Relaxed structures: Ag3Te2

In Ag3Te2, every Ag atom was replaced by Li or Cu. Each began in the structure of Ag3Te2, and the atoms and the lattice relaxed within its symmetry.

Ag3Te2 (P4mm), relaxed in PBEsol (our DFT code):
{"group": "P4mm", "cell": {"a": 4.266, "c": 6.512}, "sites": [["Ag", "1a", 0, 0, 0.0085], ["Ag", "2c", 0, 0.5, 0.3101], ["Te", "1a", 0, 0, 0.5828], ["Te", "1b", 0.5, 0.5, 0.9961]]}

Ag3Te2 (P4mm), relaxed in AM05 (VASP):
{"group": "P4mm", "cell": {"a": 4.275, "c": 6.523}, "sites": [["Ag", "1a", 0, 0, 0.0078], ["Ag", "2c", 0, 0.5, 0.3098], ["Te", "1a", 0, 0, 0.5811], ["Te", "1b", 0.5, 0.5, 0.9992]]}

Ag3Te2 (P4mm), relaxed in MS1 (VASP):
{"group": "P4mm", "cell": {"a": 4.32, "c": 6.518}, "sites": [["Ag", "1a", 0, 0, 0.0027], ["Ag", "2c", 0, 0.5, 0.3104], ["Te", "1a", 0, 0, 0.578], ["Te", "1b", 0.5, 0.5, 0.006]]}

Ag3Te2 (P4mm), relaxed in SCAN (GPAW):
{"group": "P4mm", "cell": {"a": 4.311, "c": 6.555}, "sites": [["Ag", "1a", 0, 0, 0.0038], ["Ag", "2c", 0, 0.5, 0.3107], ["Te", "1a", 0, 0, 0.579], ["Te", "1b", 0.5, 0.5, 0.0035]]}

Ag3Te2 (P4mm), relaxed in HSE06 (our DFT code):
{"group": "P4mm", "cell": {"a": 4.355, "c": 6.677}, "sites": [["Ag", "1a", 0, 0, 0.9982], ["Ag", "2c", 0, 0.5, 0.3113], ["Te", "1a", 0, 0, 0.5754], ["Te", "1b", 0.5, 0.5, 0.0114]]}

Ag3Te2 (P4mm), relaxed in HSEsol+SOC (our DFT code):
{"group": "P4mm", "cell": {"a": 4.298, "c": 6.517}, "sites": [["Ag", "1a", 0, 0, 0.0044], ["Ag", "2c", 0, 0.5, 0.3101], ["Te", "1a", 0, 0, 0.5789], ["Te", "1b", 0.5, 0.5, 0.0042]]}

Ag3Te2 (P4mm), relaxed in optB88-vdW (CP2K):
{"group": "P4mm", "cell": {"a": 4.388, "c": 6.754}, "sites": [["Ag", "1a", 0, 0, 0.0096], ["Ag", "2c", 0, 0.5, 0.3099], ["Te", "1a", 0, 0, 0.5821], ["Te", "1b", 0.5, 0.5, 0.9962]]}

Li3Te2 (P4mm), unstable to distortion according to a learned potential, relaxed in PBEsol (our DFT code):
{"group": "P4mm", "cell": {"a": 3.976, "c": 7.379}, "sites": [["Li", "1a", 0, 0, 0.9442], ["Li", "2c", 0, 0.5, 0.3158], ["Te", "1a", 0, 0, 0.5702], ["Te", "1b", 0.5, 0.5, 0.0617]]}

Li3Te2 (P4mm), unstable to distortion according to a learned potential, relaxed in AM05 (VASP):
{"group": "P4mm", "cell": {"a": 4.014, "c": 7.471}, "sites": [["Li", "1a", 0, 0, 0.9434], ["Li", "2c", 0, 0.5, 0.3158], ["Te", "1a", 0, 0, 0.5682], ["Te", "1b", 0.5, 0.5, 0.0645]]}

Li3Te2 (P4mm), unstable to distortion according to a learned potential, relaxed in SCAN (GPAW):
{"group": "P4mm", "cell": {"a": 4.064, "c": 7.463}, "sites": [["Li", "1a", 0, 0, 0.9385], ["Li", "2c", 0, 0.5, 0.3176], ["Te", "1a", 0, 0, 0.5668], ["Te", "1b", 0.5, 0.5, 0.0671]]}

Li3Te2 (P4mm), unstable to distortion according to a learned potential, relaxed in HSE06 (our DFT code):
{"group": "P4mm", "cell": {"a": 4.002, "c": 7.499}, "sites": [["Li", "1a", 0, 0, 0.94], ["Li", "2c", 0, 0.5, 0.3168], ["Te", "1a", 0, 0, 0.5676], ["Te", "1b", 0.5, 0.5, 0.0664]]}

Li3Te2 (P4mm), unstable to distortion according to a learned potential, relaxed in HSEsol+SOC (our DFT code):
{"group": "P4mm", "cell": {"a": 4.001, "c": 7.333}, "sites": [["Li", "1a", 0, 0, 0.9439], ["Li", "2c", 0, 0.5, 0.3157], ["Te", "1a", 0, 0, 0.5692], ["Te", "1b", 0.5, 0.5, 0.0631]]}

Li3Te2 (P4mm), unstable to distortion according to a learned potential, relaxed in optB88-vdW (CP2K):
{"group": "P4mm", "cell": {"a": 4.083, "c": 7.356}, "sites": [["Li", "1a", 0, 0, 0.9411], ["Li", "2c", 0, 0.5, 0.3173], ["Te", "1a", 0, 0, 0.567], ["Te", "1b", 0.5, 0.5, 0.0649]]}

Cu3Te2 (P4mm), relaxed in AM05 (VASP):
{"group": "P4mm", "cell": {"a": 3.995, "c": 5.91}, "sites": [["Cu", "1a", 0, 0, 0.0255], ["Cu", "2c", 0, 0.5, 0.3022], ["Te", "1a", 0, 0, 0.5787], ["Te", "1b", 0.5, 0.5, 0.9991]]}

Cu3Te2 (P4mm), relaxed in MS1 (VASP):
{"group": "P4mm", "cell": {"a": 3.998, "c": 5.888}, "sites": [["Cu", "1a", 0, 0, 0.0231], ["Cu", "2c", 0, 0.5, 0.302], ["Te", "1a", 0, 0, 0.5784], ["Te", "1b", 0.5, 0.5, 0.0021]]}

Cu3Te2 (P4mm), relaxed in SCAN (GPAW):
{"group": "P4mm", "cell": {"a": 4.019, "c": 5.904}, "sites": [["Cu", "1a", 0, 0, 0.0218], ["Cu", "2c", 0, 0.5, 0.3025], ["Te", "1a", 0, 0, 0.5759], ["Te", "1b", 0.5, 0.5, 0.0048]]}

Cu3Te2 (P4mm), relaxed in HSE06 (our DFT code):
{"group": "P4mm", "cell": {"a": 4.058, "c": 6.036}, "sites": [["Cu", "1a", 0, 0, 0.0148], ["Cu", "2c", 0, 0.5, 0.3051], ["Te", "1a", 0, 0, 0.5741], ["Te", "1b", 0.5, 0.5, 0.0085]]}

Cu3Te2 (P4mm), relaxed in HSEsol+SOC (our DFT code):
{"group": "P4mm", "cell": {"a": 4.012, "c": 5.927}, "sites": [["Cu", "1a", 0, 0, 0.019], ["Cu", "2c", 0, 0.5, 0.3039], ["Te", "1a", 0, 0, 0.5759], ["Te", "1b", 0.5, 0.5, 0.0048]]}

Cu3Te2 (P4mm), relaxed in optB88-vdW (CP2K):
{"group": "P4mm", "cell": {"a": 4.146, "c": 6.072}, "sites": [["Cu", "1a", 0, 0, 0.0296], ["Cu", "2c", 0, 0.5, 0.3007], ["Te", "1a", 0, 0, 0.5762], ["Te", "1b", 0.5, 0.5, 0.0003]]}

Cu3Te2 (P4mm), held on the lattice of Ag3Te2, relaxed in r2SCAN (our DFT code):
{"group": "P4mm", "cell": {"a": 4.344, "c": 6.649}, "sites": [["Cu", "1a", 0, 0, 0.1014], ["Cu", "2c", 0, 0.5, 0.2826], ["Te", "1a", 0, 0, 0.5143], ["Te", "1b", 0.5, 0.5, 0.0268]]}

Cu3Te2 (P4mm), held on the lattice of Ag3Te2, relaxed in PBEsol (our DFT code):
{"group": "P4mm", "cell": {"a": 4.266, "c": 6.512}, "sites": [["Cu", "1a", 0, 0, 0.0899], ["Cu", "2c", 0, 0.5, 0.2858], ["Te", "1a", 0, 0, 0.5243], ["Te", "1b", 0.5, 0.5, 0.0217]]}

Cu3Te2 (P4mm), held on the lattice of Ag3Te2, relaxed in AM05 (VASP):
{"group": "P4mm", "cell": {"a": 4.275, "c": 6.523}, "sites": [["Cu", "1a", 0, 0, 0.0914], ["Cu", "2c", 0, 0.5, 0.2855], ["Te", "1a", 0, 0, 0.522], ["Te", "1b", 0.5, 0.5, 0.0231]]}

Cu3Te2 (P4mm), held on the lattice of Ag3Te2, relaxed in SCAN (GPAW):
{"group": "P4mm", "cell": {"a": 4.31, "c": 6.555}, "sites": [["Cu", "1a", 0, 0, 0.097], ["Cu", "2c", 0, 0.5, 0.2835], ["Te", "1a", 0, 0, 0.5172], ["Te", "1b", 0.5, 0.5, 0.0265]]}

Cu3Te2 (P4mm), held on the lattice of Ag3Te2, relaxed in HSE06 (our DFT code):
{"group": "P4mm", "cell": {"a": 4.354, "c": 6.683}, "sites": [["Cu", "1a", 0, 0, 0.0917], ["Cu", "2c", 0, 0.5, 0.2873], ["Te", "1a", 0, 0, 0.513], ["Te", "1b", 0.5, 0.5, 0.0283]]}

Cu3Te2 (P4mm), held on the lattice of Ag3Te2, relaxed in HSEsol+SOC (our DFT code):
{"group": "P4mm", "cell": {"a": 4.298, "c": 6.518}, "sites": [["Cu", "1a", 0, 0, 0.088], ["Cu", "2c", 0, 0.5, 0.2874], ["Te", "1a", 0, 0, 0.5197], ["Te", "1b", 0.5, 0.5, 0.025]]}

Cu3Te2 (P4mm), held on the lattice of Ag3Te2, relaxed in optB88-vdW (CP2K):
{"group": "P4mm", "cell": {"a": 4.387, "c": 6.756}, "sites": [["Cu", "1a", 0, 0, 0.0935], ["Cu", "2c", 0, 0.5, 0.2855], ["Te", "1a", 0, 0, 0.5247], ["Te", "1b", 0.5, 0.5, 0.0185]]}
